Relaxed structures from a DFT study of these cases:
- the reaction In* + NH3(g) → In(NH3)* at a top In atom (originally bonded to 3 O and 3 F) on fluorinated bixbyite In2O3(111), with 3.4 F per nm²
- the reaction In(NH3)* + 3 F* → In vacancy + InF3(NH3)(g) at a top In atom (originally bonded to 3 O and 3 F) on fluorinated bixbyite In2O3(111), with 3.4 F per nm²
- the reaction In* + 3 F* → In vacancy + InF3(g) at a top In atom (originally bonded to 3 O and 3 F) on fluorinated bixbyite In2O3(111), with 3.4 F per nm²
- the reaction In* + 3 F* + NH3(g) → In vacancy + InF3(NH3)(g) at a top In atom (originally bonded to 3 O and 3 F) on fluorinated bixbyite In2O3(111), with 3.4 F per nm²
- a top In atom (originally bonded to 3 O and 3 F) carrying 1 NH3 on fluorinated bixbyite In2O3(111), with 3.4 F per nm²

They can include metastable forms and reference structures, such as a clean host or a free molecule. Learned potentials proposed many of the starting structures, and made any amorphous part.

A slab (12 F, 3 H, 48 In, 1 N and 66 O atoms), relaxed in r2SCAN+rVV10 with the first 43 atoms held:
130
Lattice="14.3236 0 0 -7.1618 12.4046 0 0 0 27.5" pbc="T T F"
F 4.151 0.143 6.001
F 12.12 3.526 6
F 5.206 8.733 6
F -0.077 6.39 6.285
F 1.662 9.144 6.285
F -1.592 9.274 6.285
O 3.451 6.006 6.653
O -3.689 6.41 6.653
O 0.23 12.391 6.653
O 8.844 3.03 6.839
O 5.36 3.228 6.839
O 7.274 6.145 6.839
O 10.521 0.148 6.889
O 2.026 3.216 6.889
O 8.93 9.039 6.889
In -1.907 5.341 7.19
In 3.485 8.084 7.189
In -1.586 11.382 7.19
In 3.672 1.929 7.34
In 7.034 1.99 7.258
In 10.812 2.217 7.339
In 9.079 5.097 7.258
In 5.366 5.315 7.258
In 6.993 8.256 7.339
In -0.003 8.269 7.433
In 1.715 5.209 7.535
In -3.512 8.311 7.535
In 1.789 11.287 7.535
In 0.351 2.24 7.654
In -5.401 10.977 7.653
In 5.042 11.591 7.654
O 1.878 0.639 7.798
O 12.827 1.309 7.797
O 6.772 10.455 7.797
O -0.246 4.362 8.107
O 3.502 10.012 8.106
O -3.265 10.432 8.107
O 5.278 0.785 8.201
O 11.001 4.179 8.202
O 5.2 7.438 8.201
O -1.668 7.31 8.318
O 1.661 7.307 8.317
O -0.001 10.191 8.318
O 7.308 2.248 9.328
O 5.451 4.949 9.327
O 8.719 5.206 9.327
O 10.565 1.836 9.547
O 3.466 2.334 9.547
O 7.447 8.233 9.547
O 1.941 4.875 9.697
O -3.914 8.283 9.697
O 1.965 11.65 9.697
O 0.29 2.015 9.844
O -5.565 11.142 9.844
O 5.267 11.65 9.844
In 2.039 0.867 10.194
In 5.407 1.288 10.21
In 12.549 1.333 10.195
In 10.5 4.04 10.21
In 5.571 7.075 10.21
In 6.89 10.202 10.195
In -0.005 4.145 10.298
In -3.573 10.333 10.297
In 3.57 10.328 10.297
In 7.159 4.134 10.369
In 8.752 1.205 10.455
In 3.826 4.219 10.455
In 1.782 6.919 10.463
In 8.899 6.978 10.455
In -2.065 7.399 10.463
In 0.275 10.49 10.463
O -0.298 6.26 10.764
O 1.885 9.018 10.764
O -1.595 9.529 10.764
O -1.928 3.369 10.951
O 5.204 9.052 10.95
O -3.283 12.387 10.95
O 6.863 0.044 11.121
O 10.849 5.923 11.121
O 3.765 6.436 11.121
O 5.599 3.042 11.379
O 8.886 3.329 11.379
O 6.993 6.032 11.379
O 1.62 0.948 12.387
O 12.689 0.929 12.389
O 0.282 3.985 12.447
O -3.855 10.165 12.447
O 7.17 10.526 12.388
O 3.565 10.658 12.446
O 9.101 0.855 12.46
O 3.349 4.093 12.459
O 9.028 7.454 12.46
O 1.493 6.978 12.811
O -1.869 7.619 12.812
O 0.367 10.21 12.812
In -0.348 6.039 12.949
In 2.101 9.086 12.949
In -1.762 9.683 12.949
In -1.696 3.069 13.114
In 5.348 9.402 13.114
In -3.658 12.337 13.113
In 7.313 0.01 13.315
In 3.512 6.063 13.314
In 10.654 6.329 13.315
In -0.001 0 13.357
In 10.804 0.161 13.417
In 1.897 2.965 13.417
In 8.778 9.277 13.416
In 8.956 2.952 13.46
In 5.238 3.17 13.46
In 7.285 6.282 13.46
O -2.008 5.057 13.757
O 3.782 8.138 13.756
O -1.782 11.612 13.756
O 7.046 2.115 13.881
O 8.965 5.045 13.881
O 5.468 5.242 13.881
O 3.659 1.854 14.009
O 10.885 2.242 14.01
O 6.935 8.307 14.01
F 0.017 2.241 14.369
F -5.233 11.268 14.368
F 5.204 11.296 14.37
F 2.195 4.78 14.636
F -4.124 8.112 14.636
F 1.92 11.916 14.636
N 7.155 12.402 15.617
H 0.879 0.339 15.97
H 13.576 0.594 15.967
H 7.006 11.462 15.965

A slab (12 F, 3 H, 48 In, 1 N and 66 O atoms), relaxed in r2SCAN+rVV10 with the first 43 atoms held:
130
Lattice="14.3236 0 0 -7.1618 12.4046 0 0 0 27.5" pbc="T T F"
F 4.151 0.143 6.001
F 12.12 3.526 6
F 5.206 8.733 6
F -0.077 6.39 6.285
F 1.662 9.144 6.285
F -1.592 9.274 6.285
O 3.451 6.006 6.653
O -3.689 6.41 6.653
O 0.23 12.391 6.653
O 8.844 3.03 6.839
O 5.36 3.228 6.839
O 7.274 6.145 6.839
O 10.521 0.148 6.889
O 2.026 3.216 6.889
O 8.93 9.039 6.889
In -1.907 5.341 7.19
In 3.485 8.084 7.189
In -1.586 11.382 7.19
In 3.672 1.929 7.34
In 7.034 1.99 7.258
In 10.812 2.217 7.339
In 9.079 5.097 7.258
In 5.366 5.315 7.258
In 6.993 8.256 7.339
In -0.003 8.269 7.433
In 1.715 5.209 7.535
In -3.512 8.311 7.535
In 1.789 11.287 7.535
In 0.351 2.24 7.654
In -5.401 10.977 7.653
In 5.042 11.591 7.654
O 1.878 0.639 7.798
O 12.827 1.309 7.797
O 6.772 10.455 7.797
O -0.246 4.362 8.107
O 3.502 10.012 8.106
O -3.265 10.432 8.107
O 5.278 0.785 8.201
O 11.001 4.179 8.202
O 5.2 7.438 8.201
O -1.668 7.31 8.318
O 1.661 7.307 8.317
O -0.001 10.191 8.318
O 7.308 2.248 9.327
O 5.451 4.949 9.327
O 8.719 5.206 9.327
O 10.565 1.836 9.547
O 3.465 2.333 9.548
O 7.447 8.233 9.547
O 1.942 4.875 9.697
O -3.914 8.282 9.697
O 1.965 11.65 9.697
O 0.29 2.015 9.844
O -5.565 11.142 9.844
O 5.267 11.65 9.844
In 2.038 0.866 10.196
In 5.406 1.288 10.21
In 12.549 1.333 10.196
In 10.5 4.039 10.21
In 5.57 7.075 10.21
In 6.89 10.202 10.195
In -0.005 4.145 10.297
In -3.573 10.333 10.297
In 3.57 10.329 10.298
In 7.159 4.134 10.368
In 8.752 1.205 10.454
In 3.826 4.219 10.455
In 1.782 6.919 10.463
In 8.899 6.978 10.455
In -2.064 7.399 10.463
In 0.275 10.49 10.463
O -0.297 6.26 10.764
O 1.886 9.019 10.765
O -1.595 9.53 10.764
O -1.928 3.369 10.951
O 5.204 9.052 10.95
O -3.284 12.387 10.951
O 6.862 0.044 11.121
O 10.85 5.922 11.121
O 3.765 6.436 11.121
O 5.599 3.042 11.379
O 8.885 3.329 11.379
O 6.993 6.031 11.379
O 1.617 0.945 12.39
O 12.689 0.93 12.389
O 0.283 3.985 12.447
O -3.856 10.164 12.447
O 7.169 10.525 12.388
O 3.567 10.658 12.449
O 9.099 0.855 12.459
O 3.349 4.093 12.459
O 9.028 7.453 12.459
O 1.494 6.979 12.811
O -1.868 7.618 12.81
O 0.367 10.21 12.811
In -0.346 6.039 12.949
In 2.102 9.087 12.95
In -1.762 9.682 12.949
In -1.696 3.069 13.114
In 5.349 9.402 13.113
In -3.661 12.335 13.114
In 7.311 0.011 13.314
In 3.512 6.064 13.314
In 10.654 6.327 13.314
In 10.804 0.163 13.416
In 1.896 2.964 13.416
In 8.778 9.276 13.416
In 7.157 12.402 13.365
In 8.955 2.951 13.459
In 5.236 3.17 13.459
In 7.285 6.28 13.459
O -2.007 5.056 13.757
O 3.783 8.14 13.757
O -1.783 11.611 13.757
O 7.045 2.115 13.882
O 8.964 5.044 13.881
O 5.467 5.242 13.882
O 3.658 1.854 14.009
O 10.884 2.243 14.009
O 6.935 8.305 14.009
F 0.017 2.241 14.368
F -5.236 11.263 14.369
F 5.216 11.306 14.367
F 2.194 4.785 14.633
F -4.117 8.107 14.632
F 1.916 11.914 14.632
N 0.006 0.005 15.629
H 0.872 0.399 15.977
H 13.559 0.559 15.984
H 7.078 11.465 15.985

A molecule (3 F, 3 H, 1 In and 1 N atoms), relaxed in r2SCAN+rVV10:
8
pbc="F F F"
In -0.566 0.938 -0.41
F 0.535 1.226 -1.994
F -2.306 0.086 -0.64
F -0.309 2.118 1.121
N 0.532 -0.875 0.388
H 1.317 -1.109 -0.211
H -0.09 -1.676 0.422
H 0.886 -0.708 1.324
